Relaxed structures from a DFT study of interstitial H in amorphous In-Ga-Zn oxide (In:Ga:Zn = 3:1:1)

They can include metastable forms and reference structures, such as a clean host or a free molecule. Learned potentials proposed many of the starting structures, and made any amorphous part.

A periodic cell (Ga14HIn42O98Zn14, charge -1), relaxed in r2SCAN:
169
Lattice="13.0672 0 0 0 13.0672 0 0 0 13.0672" pbc="T T T"
Ga 5.392 2.069 0.128
O 3.601 5.421 0.136
Ga 13.042 8.666 0.358
O 6.5 9.37 0.439
O 0.353 10.409 0.469
O 6.922 2.881 0.772
Ga 12.713 3.643 0.844
O 6.631 6.516 0.888
O 11.868 1.98 0.964
In 2.439 7.131 1.08
O 9.277 1.067 1.222
O 1.312 2.844 1.243
In 4.553 9.562 1.188
In 7.994 8.136 1.284
Zn 4.226 12.447 1.331
O 2.451 0.176 1.396
O 5.51 0.749 1.391
O 9.257 4.209 1.477
In 9.697 11.286 1.478
In 2.977 4.045 1.625
In 7.284 4.752 1.595
In 0.365 12.225 1.665
O 0.452 7.911 1.944
O 11.941 4.845 2.026
In 7.413 0.885 2.105
Ga 10.86 1.108 2.243
O 9.569 9.329 2.195
O 11.311 12.375 2.152
O 7.885 11.832 2.371
O 2.097 5.692 2.534
O 3.155 8.567 2.497
O 4.949 11.081 2.688
Ga 10.137 5.181 2.782
O 8.76 6.679 2.76
O 3.775 2.874 3.081
O 6.83 8.743 3.068
Ga 6.742 10.566 3.073
In 2.412 1.294 3.219
In 0.127 6.194 3.181
Zn 1.149 9.271 3.174
O 0.39 0.726 3.287
O 0.927 11.084 3.312
O 6.549 4.788 3.481
O 10.894 1.907 3.87
O 11.182 6.514 3.933
O 7.629 1.504 4.029
In 9.851 8.181 3.963
In 6.916 6.802 4.182
O 9.527 4.436 4.415
In 12.841 2.459 4.504
O 0.999 7.767 4.515
O 3.644 0.35 4.597
O 0.159 4.583 4.622
In 3.147 7.875 4.597
Zn 0.295 12.264 4.645
O 4.953 6.991 4.834
In 4.384 11.518 4.766
Zn 4.235 3.022 4.903
In 7.581 3.565 4.854
O 6.559 11.139 4.869
O 11.27 9.235 5.085
Zn 7.353 12.984 5.07
O 1.691 2.137 5.21
O 3.223 9.864 5.173
O 8.213 7.987 5.489
In 11.177 5.097 5.589
O 11.778 12.763 5.615
In 10.226 1.304 5.837
O 9.135 12.556 5.796
O 5.841 2.818 5.893
In 10.603 11.002 5.903
O 6.963 5.484 6.042
Zn 12.749 8.2 5.975
O 3.373 4.24 6.141
Zn 7.33 9.648 6.103
O 11.589 3.065 6.21
In 1.408 5.149 6.239
O 1.159 12.11 6.438
O 2.753 6.796 6.534
In 2.499 0.739 6.556
O 8.437 2.488 6.6
In 4.831 5.825 6.568
O 12.639 6.284 6.702
O 3.825 12.077 6.886
O 6.729 0.101 6.962
In 2.409 10.512 6.983
O 8.957 10.227 7.114
Ga 6.642 1.925 7.261
O 9.949 5.563 7.33
O 0.823 9.124 7.345
In 7.957 6.606 7.438
Zn 9.33 3.805 7.639
O 6.21 10.178 7.564
Zn 8.367 12.082 7.607
In 12.513 12.713 7.719
O 11.411 10.968 7.832
Zn 5.468 11.946 7.842
O 10.935 1.091 7.908
O 3.605 1.89 7.953
Zn 12.351 2.597 7.958
Zn 2.216 7.787 8.049
O 0.763 1.277 8.079
Ga 3.233 3.708 8.085
O 1.428 4.14 8.098
O 5.679 7.284 8.108
O 3.457 9.281 8.301
O 4.673 4.806 8.409
O 11.287 8.261 8.385
Ga 9.695 9.224 8.495
In 11.7 6.189 8.624
Ga 5.249 9.032 8.594
O 8.544 7.857 8.944
In 12.686 9.766 8.935
O 6.306 2.078 9.061
O 7.367 5.328 9.181
O 11.845 3.941 9.268
O 9.254 3.11 9.372
O 8.549 12.737 9.359
Zn 9.778 1.225 9.491
H 1.631 7.671 9.54
O 0.406 11.849 9.548
Ga 5.555 6.003 9.597
O 5.139 12.538 9.655
Zn 1.228 0.608 9.832
In 4.228 1.472 9.881
O 0.289 6.077 9.964
O 9.681 10.12 10.107
In 0.761 4 10.208
O 2.945 3.434 10.276
In 7.278 3.465 10.356
O 5.274 9.694 10.353
Ga 10.341 4.114 10.537
O 10.592 6.031 10.529
In 6.935 0.203 10.645
O 3.909 6.361 10.677
In 8.463 6.555 10.739
O 10.699 0.098 10.825
O 6.488 7.304 10.886
O 2.304 10.169 10.927
Ga 9.447 11.784 10.95
O 2.778 0.269 10.985
In 2.695 8.125 10.993
O 12.481 9.458 10.97
In 3.987 11.354 10.97
O 0.587 2.028 11.102
O 5.644 4.561 11.284
O 8.127 1.758 11.396
In 7.007 9.511 11.497
O 5.421 1.331 11.558
Ga 3.818 4.408 11.568
O 8.637 4.588 11.614
In 0.579 11.149 11.568
O 7.667 11.532 11.592
In 12.462 6.364 11.785
In 10.525 9.155 11.776
O 10.846 3.028 11.905
In 11.884 1.22 12.032
O 8.682 8.218 12.189
O 0.169 4.558 12.378
In 5.285 6.657 12.442
O 1.18 7.55 12.444
O 10.228 11.04 12.593
In 2.001 1.403 12.735
O 0.336 12.948 12.699
O 3.845 8.148 12.859
O 3.711 2.836 12.962
In 9.044 2.791 12.976
O 11.496 7.759 12.981
O 4.201 11.186 12.992

A periodic cell (Ga14HIn42O98Zn14, charge -1), relaxed in HSE06:
169
Lattice="13.0672 0 0 0 13.0672 0 0 0 13.0672" pbc="T T T"
Ga 5.409 2.081 0.106
O 3.603 5.412 0.141
Ga 13.046 8.662 0.356
O 6.498 9.371 0.464
O 0.321 10.411 0.458
O 6.91 2.916 0.77
Ga 12.7 3.66 0.821
O 6.635 6.507 0.884
O 11.864 1.994 0.957
In 2.44 7.125 1.083
O 9.262 1.126 1.24
O 1.304 2.866 1.178
In 4.547 9.566 1.188
In 7.981 8.129 1.299
Zn 4.234 12.46 1.328
O 2.457 0.199 1.398
O 5.54 0.75 1.355
O 9.251 4.249 1.448
In 9.707 11.26 1.502
In 2.964 4.032 1.609
In 7.283 4.76 1.618
In 0.357 12.235 1.654
O 0.454 7.907 1.937
O 11.944 4.843 2.031
In 7.416 0.873 2.106
O 11.298 12.396 2.118
Ga 10.855 1.127 2.232
O 9.558 9.32 2.21
O 7.894 11.823 2.37
O 2.07 5.674 2.498
O 3.155 8.561 2.498
O 4.95 11.077 2.686
Ga 10.135 5.195 2.766
O 8.761 6.687 2.764
O 3.728 2.89 3.098
O 6.827 8.739 3.078
Ga 6.741 10.561 3.072
In 2.41 1.286 3.234
In 0.129 6.192 3.174
Zn 1.167 9.272 3.155
O 0.393 0.741 3.272
O 0.891 11.083 3.286
O 6.582 4.795 3.506
O 10.915 1.881 3.885
O 11.19 6.523 3.92
O 7.618 1.494 4.019
In 9.844 8.177 3.968
In 6.913 6.809 4.211
O 9.545 4.44 4.398
In 12.834 2.468 4.511
O 1.014 7.764 4.502
O 3.621 0.322 4.59
O 0.159 4.582 4.636
In 3.152 7.884 4.604
Zn 0.302 12.276 4.632
O 4.941 6.985 4.844
In 4.387 11.511 4.76
Zn 4.275 3.079 4.896
In 7.614 3.558 4.858
O 6.548 11.136 4.864
O 11.258 9.229 5.091
Zn 7.367 12.975 5.078
O 1.656 2.105 5.224
O 3.218 9.869 5.167
O 8.226 7.986 5.474
In 11.186 5.12 5.565
O 11.779 12.731 5.618
In 10.245 1.251 5.828
O 9.146 12.524 5.8
O 5.877 2.817 5.885
In 10.608 10.978 5.931
Zn 12.767 8.204 5.967
O 3.37 4.256 6.144
O 6.944 5.503 6.056
Zn 7.336 9.633 6.123
O 11.544 3.088 6.233
In 1.406 5.165 6.249
O 1.169 12.112 6.429
O 2.738 6.807 6.541
In 2.507 0.733 6.554
O 8.478 2.465 6.57
In 4.818 5.859 6.598
O 12.636 6.289 6.697
O 3.827 12.076 6.871
O 6.747 0.101 6.969
In 2.407 10.519 6.969
O 8.965 10.213 7.139
Ga 6.687 1.929 7.252
O 9.973 5.516 7.323
O 0.819 9.142 7.358
In 7.996 6.502 7.47
Zn 9.592 3.652 7.595
O 6.212 10.18 7.577
Zn 8.368 12.069 7.62
In 12.531 12.708 7.711
O 11.428 10.983 7.837
Zn 5.464 11.954 7.839
O 10.959 1.094 7.899
Zn 12.419 2.6 7.941
O 3.584 1.893 7.964
O 0.779 1.249 8.078
Ga 3.219 3.711 8.081
O 1.407 4.118 8.079
O 5.631 7.294 8.141
Zn 2.226 7.819 8.061
O 3.455 9.321 8.296
O 4.636 4.827 8.417
O 11.279 8.26 8.395
Ga 9.674 9.191 8.513
In 11.689 6.189 8.613
Ga 5.24 9.046 8.609
O 8.549 7.806 8.932
In 12.666 9.767 8.937
O 6.31 2.089 9.04
O 7.332 5.341 9.205
O 11.844 3.93 9.257
O 9.263 3.101 9.357
O 8.551 12.742 9.368
Zn 9.801 1.212 9.499
Ga 5.534 6.014 9.613
H 1.653 7.674 9.576
O 0.403 11.845 9.56
O 5.137 12.541 9.661
Zn 1.218 0.601 9.85
In 4.233 1.468 9.87
O 0.276 6.075 9.937
O 9.678 10.108 10.111
In 0.747 4.006 10.212
O 2.914 3.46 10.286
In 7.282 3.474 10.324
O 5.273 9.704 10.367
Ga 10.334 4.111 10.532
O 10.587 6.024 10.514
In 6.936 0.214 10.642
O 3.912 6.378 10.703
In 8.451 6.556 10.755
O 10.679 0.093 10.866
O 6.488 7.314 10.916
O 2.788 0.288 10.986
In 2.703 8.136 11.02
O 12.467 9.473 10.961
O 2.321 10.177 10.97
In 3.995 11.364 10.983
Ga 9.428 11.774 10.955
O 0.574 2.029 11.104
O 5.635 4.56 11.271
O 8.09 1.784 11.399
O 5.417 1.337 11.539
In 6.988 9.51 11.528
Ga 3.817 4.407 11.57
O 8.637 4.591 11.586
In 0.579 11.141 11.566
O 7.642 11.527 11.564
In 12.46 6.386 11.748
In 10.516 9.164 11.785
O 10.816 3.005 11.891
In 11.883 1.223 12.038
O 8.677 8.222 12.196
O 0.11 4.573 12.344
O 1.186 7.55 12.448
In 5.283 6.643 12.451
O 10.175 11.022 12.609
In 2.002 1.407 12.729
O 0.341 12.947 12.694
O 3.852 8.136 12.883
O 3.72 2.832 12.961
In 9.019 2.814 12.966
O 11.508 7.765 12.951
O 4.211 11.187 12.998

A periodic cell (Ga14HIn42O98Zn14, charge +1), relaxed in r2SCAN:
169
Lattice="13.0672 0 0 0 13.0672 0 0 0 13.0672" pbc="T T T"
O 3.77 2.773 0.004
O 3.613 5.379 0.102
O 4.324 11.126 0.086
Ga 5.444 2.011 0.199
O 6.669 9.621 0.23
H 6.871 10.577 0.209
Ga 0.057 8.653 0.309
Ga 12.548 3.764 0.465
O 0.251 10.419 0.455
O 6.953 2.89 0.791
O 1.21 3.044 0.834
O 6.615 6.579 0.852
O 11.913 1.973 0.986
In 2.517 7.131 1.036
O 9.304 1.11 1.232
In 8.011 8.144 1.237
O 2.448 0.217 1.449
O 5.582 0.66 1.395
O 9.214 4.314 1.414
In 4.69 9.485 1.403
In 9.732 11.273 1.544
Zn 4.192 12.431 1.454
In 2.873 3.998 1.632
In 7.232 4.792 1.593
In 0.38 12.212 1.685
O 11.918 4.896 1.819
O 0.54 7.86 1.853
In 7.463 0.9 2.143
O 9.503 9.325 2.23
O 11.326 12.38 2.171
Ga 10.892 1.122 2.25
O 7.871 11.82 2.36
O 2.133 5.7 2.512
O 3.139 8.555 2.559
Ga 10.15 5.209 2.701
O 8.656 6.723 2.783
O 6.535 8.83 2.786
O 4.896 11.125 2.832
O 3.669 2.807 3.092
In 0.121 6.143 3.062
Zn 1.18 9.241 3.103
Ga 6.712 10.636 3.162
O 0.402 0.679 3.325
O 0.949 11.052 3.319
In 2.439 1.155 3.381
O 6.485 4.759 3.469
O 11.166 6.5 3.828
O 10.893 1.885 3.895
In 9.809 8.158 3.983
O 7.619 1.503 4.071
In 6.838 6.79 4.148
O 9.516 4.427 4.325
O 0.932 7.742 4.443
In 12.843 2.403 4.512
O 0.142 4.526 4.522
In 3.058 7.826 4.644
Zn 0.266 12.166 4.691
O 3.668 0.267 4.781
O 4.901 6.997 4.833
Zn 4.287 2.999 4.861
In 7.585 3.58 4.858
In 4.345 11.409 4.95
O 6.551 11.13 4.952
O 11.188 9.238 5.111
Zn 7.306 13.005 5.127
O 1.656 2.059 5.304
O 8.091 8.052 5.4
O 3.226 9.752 5.396
In 11.148 5.055 5.503
O 11.749 12.712 5.646
O 9.101 12.588 5.839
In 10.229 1.306 5.86
O 5.851 2.817 5.901
Zn 12.713 8.185 5.874
O 6.94 5.489 6.001
In 10.517 10.992 5.962
O 3.369 4.202 6.08
O 11.593 3.072 6.227
In 1.377 5.059 6.163
Zn 7.199 9.618 6.199
O 1.109 11.988 6.502
O 8.44 2.498 6.629
In 4.785 5.824 6.552
O 12.604 6.247 6.575
O 2.652 6.73 6.559
In 2.444 0.64 6.662
O 6.667 0.085 7.021
O 3.709 11.955 7.115
O 8.796 10.269 7.169
In 2.342 10.361 7.188
Ga 6.641 1.932 7.276
O 9.91 5.565 7.255
In 7.913 6.582 7.42
O 0.717 9.032 7.351
O 5.886 10.069 7.524
Zn 8.359 12.165 7.643
Zn 9.361 3.795 7.674
In 12.487 12.697 7.742
O 10.956 1.119 7.942
O 11.237 11.026 7.939
Zn 5.437 11.914 7.941
O 3.64 1.847 7.958
Zn 12.351 2.614 7.984
Ga 3.281 3.659 7.968
O 0.765 1.258 8.121
O 1.506 4.166 8.121
O 5.66 7.233 8.07
Zn 1.803 7.452 8.154
O 11.132 8.314 8.279
O 4.687 4.752 8.376
In 11.65 6.268 8.463
Ga 9.574 9.263 8.514
O 3.151 8.881 8.649
Ga 5.031 8.893 8.611
O 8.45 7.86 8.928
In 12.569 9.74 8.879
O 6.379 2.09 9.085
O 7.378 5.303 9.169
O 12.012 4.089 9.268
O 9.448 3.164 9.433
O 0.471 6.787 9.436
O 8.582 12.752 9.409
Zn 9.824 1.235 9.545
O 0.413 11.797 9.522
Ga 5.533 5.964 9.562
O 5.188 12.556 9.747
Zn 1.245 0.535 9.862
In 4.258 1.492 9.897
In 0.879 3.875 10.181
O 9.386 10.032 10.212
O 2.992 3.368 10.363
In 7.372 3.487 10.354
O 10.723 6.121 10.43
O 5.18 9.638 10.362
Ga 10.523 4.21 10.588
O 3.953 6.569 10.566
In 6.979 0.279 10.665
In 8.531 6.535 10.703
O 10.695 0.068 10.891
O 6.562 7.313 10.862
O 12.405 9.473 10.906
O 2.826 0.308 11.04
In 3.059 8.402 10.99
O 2.367 10.321 11.029
Ga 9.394 11.781 11.016
O 0.53 1.955 11.073
O 5.631 4.607 11.241
In 7.162 9.427 11.153
In 4.078 11.467 11.161
O 8.259 1.799 11.392
In 12.763 6.688 11.371
O 5.511 1.476 11.549
O 8.75 4.617 11.587
In 0.536 11.135 11.554
O 7.581 11.543 11.607
Ga 3.88 4.191 11.722
In 10.52 9.13 11.836
O 0.223 4.795 12.001
In 11.873 1.172 12.104
O 11.049 3.208 12.065
O 8.72 8.132 12.216
O 1.382 7.73 12.309
In 5.298 6.588 12.359
O 10.159 11.009 12.628
In 1.97 1.4 12.748
O 0.364 12.923 12.714
O 11.645 7.709 12.84
In 9.097 2.845 12.998
O 4.04 8.159 12.98

A periodic cell (Ga14HIn42O98Zn14, charge +1), relaxed in HSE06:
169
Lattice="13.0672 0 0 0 13.0672 0 0 0 13.0672" pbc="T T T"
O 3.781 2.769 0.018
O 3.606 5.376 0.104
O 4.322 11.123 0.087
Ga 5.466 2.025 0.18
O 6.68 9.638 0.222
H 6.882 10.589 0.207
Ga 0.066 8.652 0.295
O 0.239 10.419 0.443
Ga 12.546 3.766 0.456
O 6.944 2.925 0.797
O 1.214 3.051 0.799
O 6.614 6.564 0.845
O 11.922 1.978 0.984
In 2.515 7.13 1.036
In 7.989 8.14 1.244
O 9.297 1.175 1.252
O 5.614 0.658 1.354
O 9.21 4.352 1.39
In 4.689 9.491 1.409
Zn 4.201 12.446 1.441
O 2.452 0.236 1.457
In 2.862 3.994 1.619
In 7.235 4.804 1.618
In 9.735 11.251 1.555
In 0.37 12.215 1.678
O 11.924 4.893 1.819
O 0.539 7.856 1.839
In 7.47 0.894 2.139
O 11.31 12.394 2.134
Ga 10.893 1.136 2.243
O 9.49 9.317 2.225
O 7.883 11.822 2.361
O 2.106 5.689 2.478
O 3.138 8.549 2.558
Ga 10.148 5.222 2.688
O 6.501 8.859 2.744
O 8.642 6.727 2.782
O 4.887 11.14 2.826
O 3.629 2.83 3.109
In 0.118 6.144 3.053
Zn 1.188 9.238 3.086
Ga 6.702 10.65 3.152
O 0.401 0.691 3.316
O 0.907 11.046 3.298
In 2.426 1.169 3.386
O 6.52 4.751 3.499
O 11.163 6.51 3.809
O 10.913 1.859 3.913
In 9.799 8.167 3.97
O 7.612 1.487 4.06
In 6.85 6.773 4.189
O 9.534 4.431 4.311
O 0.948 7.734 4.431
In 12.833 2.414 4.521
O 0.132 4.529 4.543
In 3.068 7.835 4.64
Zn 0.272 12.174 4.682
O 3.626 0.247 4.769
Zn 4.332 3.06 4.846
O 4.896 6.981 4.835
In 7.623 3.559 4.861
O 6.53 11.131 4.941
In 4.338 11.412 4.933
O 11.177 9.231 5.109
Zn 7.321 12.991 5.135
O 1.615 2.039 5.319
O 8.086 8.099 5.319
O 3.229 9.757 5.384
In 11.152 5.086 5.485
O 11.748 12.677 5.65
In 10.246 1.238 5.848
O 9.111 12.543 5.842
O 5.888 2.814 5.896
Zn 12.726 8.193 5.861
O 6.936 5.505 6.022
In 10.524 10.957 5.993
O 3.366 4.222 6.073
In 1.372 5.083 6.175
Zn 7.2 9.612 6.203
O 11.529 3.101 6.261
O 1.121 11.991 6.494
O 8.483 2.466 6.601
In 4.769 5.863 6.58
O 12.596 6.257 6.576
O 2.639 6.743 6.56
In 2.452 0.634 6.654
O 6.688 0.081 7.03
O 3.713 11.951 7.092
O 8.804 10.243 7.194
In 2.346 10.365 7.169
Ga 6.69 1.929 7.267
O 9.935 5.51 7.264
O 0.707 9.062 7.354
In 7.943 6.434 7.497
O 5.903 10.069 7.55
Zn 9.648 3.626 7.611
Zn 8.363 12.14 7.657
In 12.509 12.688 7.733
O 10.981 1.118 7.929
Ga 3.27 3.656 7.939
O 11.255 11.045 7.944
Zn 5.429 11.92 7.94
O 3.619 1.848 7.967
Zn 12.421 2.608 7.964
O 0.783 1.232 8.118
O 1.491 4.146 8.108
O 5.63 7.234 8.101
Zn 1.8 7.489 8.161
O 11.12 8.322 8.295
O 4.641 4.774 8.378
In 11.641 6.279 8.463
Ga 9.539 9.215 8.537
O 3.146 8.919 8.639
Ga 5.024 8.903 8.625
O 8.472 7.777 8.927
In 12.551 9.743 8.881
O 6.39 2.098 9.066
O 7.324 5.303 9.221
O 12.026 4.071 9.265
O 9.464 3.147 9.422
O 0.447 6.813 9.428
O 8.584 12.754 9.418
Zn 9.85 1.214 9.545
O 0.412 11.801 9.533
Ga 5.497 5.966 9.579
O 5.179 12.569 9.755
Zn 1.242 0.524 9.876
In 4.253 1.5 9.893
In 0.876 3.855 10.191
O 9.337 10.007 10.225
In 7.384 3.485 10.329
O 2.973 3.372 10.388
O 10.725 6.104 10.421
O 5.171 9.649 10.374
Ga 10.528 4.2 10.578
O 3.955 6.617 10.58
In 6.976 0.299 10.655
In 8.521 6.534 10.747
O 10.666 0.071 10.939
O 6.57 7.34 10.897
O 12.374 9.516 10.899
O 2.835 0.324 11.05
In 3.081 8.434 11.024
O 2.376 10.336 11.05
Ga 9.368 11.774 11.026
O 0.519 1.944 11.076
O 5.609 4.622 11.24
In 7.146 9.434 11.178
In 4.082 11.481 11.17
O 8.227 1.823 11.404
In 12.769 6.681 11.36
O 5.51 1.504 11.526
O 8.756 4.612 11.563
In 0.537 11.133 11.553
O 7.554 11.56 11.592
Ga 3.88 4.175 11.741
In 10.509 9.132 11.841
O 0.208 4.793 11.983
In 11.873 1.173 12.113
O 11.04 3.202 12.066
O 8.732 8.121 12.242
O 1.389 7.733 12.304
In 5.294 6.585 12.364
O 10.108 10.988 12.636
O 0.366 12.92 12.716
In 1.969 1.394 12.751
O 11.663 7.717 12.803
In 9.082 2.871 12.992
O 4.045 8.152 13.005

A periodic cell (Ga14HIn42O98Zn14, charge +1), relaxed in r2SCAN:
169
Lattice="13.0672 0 0 0 13.0672 0 0 0 13.0672" pbc="T T T"
O 3.775 2.774 0
O 3.582 5.382 0.109
O 4.151 11.136 0.066
Ga 5.449 2.017 0.191
Ga 0.054 8.73 0.234
O 0.063 10.504 0.403
Ga 12.567 3.839 0.511
O 6.557 9.466 0.473
O 6.968 2.872 0.775
O 1.202 3.057 0.865
O 6.553 6.506 0.908
O 11.828 2.107 1.026
In 2.479 7.148 1.002
O 9.296 1.114 1.212
O 5.608 0.619 1.329
In 7.931 8.111 1.309
In 4.65 9.513 1.326
O 9.206 4.319 1.425
O 2.459 0.233 1.463
In 9.772 11.21 1.5
Zn 4.201 12.421 1.463
In 2.874 4.018 1.642
In 7.212 4.747 1.636
In 0.39 12.223 1.693
O 11.906 4.99 1.808
O 0.549 7.929 1.796
In 7.476 0.821 2.134
O 11.317 12.4 2.127
O 9.559 9.267 2.173
Ga 10.865 1.133 2.256
O 7.967 11.789 2.432
O 2.108 5.728 2.498
O 3.16 8.556 2.525
Ga 10.129 5.249 2.704
O 8.677 6.687 2.809
O 4.955 11.092 2.804
O 3.679 2.819 3.093
In 0.107 6.204 3.051
O 6.72 8.747 3.062
Zn 1.193 9.258 3.085
Ga 6.767 10.577 3.142
O 0.409 0.687 3.324
O 0.979 11.068 3.32
In 2.448 1.167 3.401
O 6.487 4.722 3.517
O 10.895 1.858 3.921
O 11.172 6.523 3.855
In 9.793 8.174 3.987
O 7.606 1.463 4.054
In 6.858 6.783 4.198
O 9.541 4.41 4.323
O 0.941 7.762 4.417
In 12.844 2.396 4.512
O 0.141 4.517 4.495
In 3.076 7.801 4.596
Zn 0.294 12.177 4.702
O 3.665 0.227 4.772
Zn 4.365 3.047 4.83
O 4.888 6.933 4.82
In 7.624 3.542 4.856
In 4.398 11.388 4.92
O 6.575 11.109 4.954
O 11.208 9.261 5.068
Zn 7.356 12.961 5.125
O 1.646 2.033 5.33
O 3.277 9.726 5.359
In 11.172 5.05 5.486
O 8.149 7.989 5.513
O 11.796 12.719 5.685
In 10.28 1.271 5.895
O 5.887 2.783 5.901
Zn 12.695 8.173 5.853
O 9.145 12.573 5.866
O 6.93 5.453 6.023
In 10.563 10.981 5.987
O 3.376 4.181 6.066
In 1.386 5.038 6.137
Zn 7.222 9.602 6.213
O 11.604 3.065 6.263
O 2.651 6.715 6.535
O 1.146 11.976 6.515
O 8.484 2.454 6.615
In 4.784 5.823 6.57
O 12.634 6.231 6.563
In 2.488 0.617 6.668
O 6.714 0.052 7.043
In 2.372 10.33 7.124
O 3.748 11.923 7.116
O 9.935 5.518 7.245
O 8.827 10.272 7.177
Ga 6.69 1.902 7.264
O 0.734 9.028 7.31
In 7.949 6.529 7.412
Zn 9.484 3.715 7.631
O 5.941 10.056 7.595
Zn 8.392 12.149 7.668
In 12.546 12.669 7.786
Ga 3.277 3.634 7.941
O 11.341 10.998 7.937
O 11.015 1.112 8.015
O 3.67 1.83 7.961
Zn 12.421 2.607 8.002
Zn 5.462 11.904 7.967
O 1.498 4.144 8.11
O 5.611 7.228 8.099
Zn 1.809 7.446 8.109
O 11.105 8.272 8.119
O 0.816 1.218 8.173
O 4.673 4.726 8.374
In 11.645 6.253 8.441
Ga 9.553 9.201 8.493
O 3.141 8.891 8.662
Ga 5.047 8.897 8.664
O 8.457 7.805 8.92
In 12.555 9.591 8.87
O 6.437 2.071 9.071
O 7.331 5.312 9.195
O 12.033 4.119 9.278
O 9.469 3.18 9.421
O 0.422 6.938 9.41
O 8.676 12.741 9.44
Zn 9.873 1.239 9.609
Ga 5.483 5.951 9.574
O 0.431 11.755 9.666
O 5.225 12.569 9.786
Zn 1.262 0.503 9.934
In 4.319 1.529 9.9
In 0.899 3.864 10.19
O 9.58 10.004 10.153
In 7.379 3.476 10.346
H 1.688 10.732 10.273
O 3 3.363 10.365
O 10.704 6.169 10.422
O 5.047 9.664 10.434
Ga 10.492 4.27 10.568
O 3.893 6.519 10.57
In 7.037 0.257 10.697
In 8.427 6.564 10.703
O 6.472 7.373 10.876
In 3.025 8.398 10.946
O 12.33 9.437 10.897
Ga 9.438 11.693 10.945
O 10.933 12.968 10.935
O 2.249 10.374 11.001
O 2.878 0.367 11.06
O 0.541 1.969 11.084
O 5.626 4.618 11.249
In 4.007 11.531 11.165
O 8.42 1.743 11.347
In 12.76 6.683 11.361
O 5.634 1.587 11.513
In 6.912 9.483 11.509
O 8.722 4.631 11.572
In 12.601 11.413 11.622
O 7.662 11.502 11.594
Ga 3.87 4.219 11.715
In 10.433 8.975 11.816
O 11.032 3.295 12.05
O 0.263 4.809 12.011
In 11.847 1.342 12.131
O 8.617 8.125 12.243
O 1.36 7.77 12.256
In 5.273 6.598 12.392
O 10.338 10.958 12.56
In 1.97 1.411 12.776
O 11.663 7.685 12.846
O 0.268 13.042 12.784
O 3.959 8.167 12.911
In 9.09 2.868 13.01
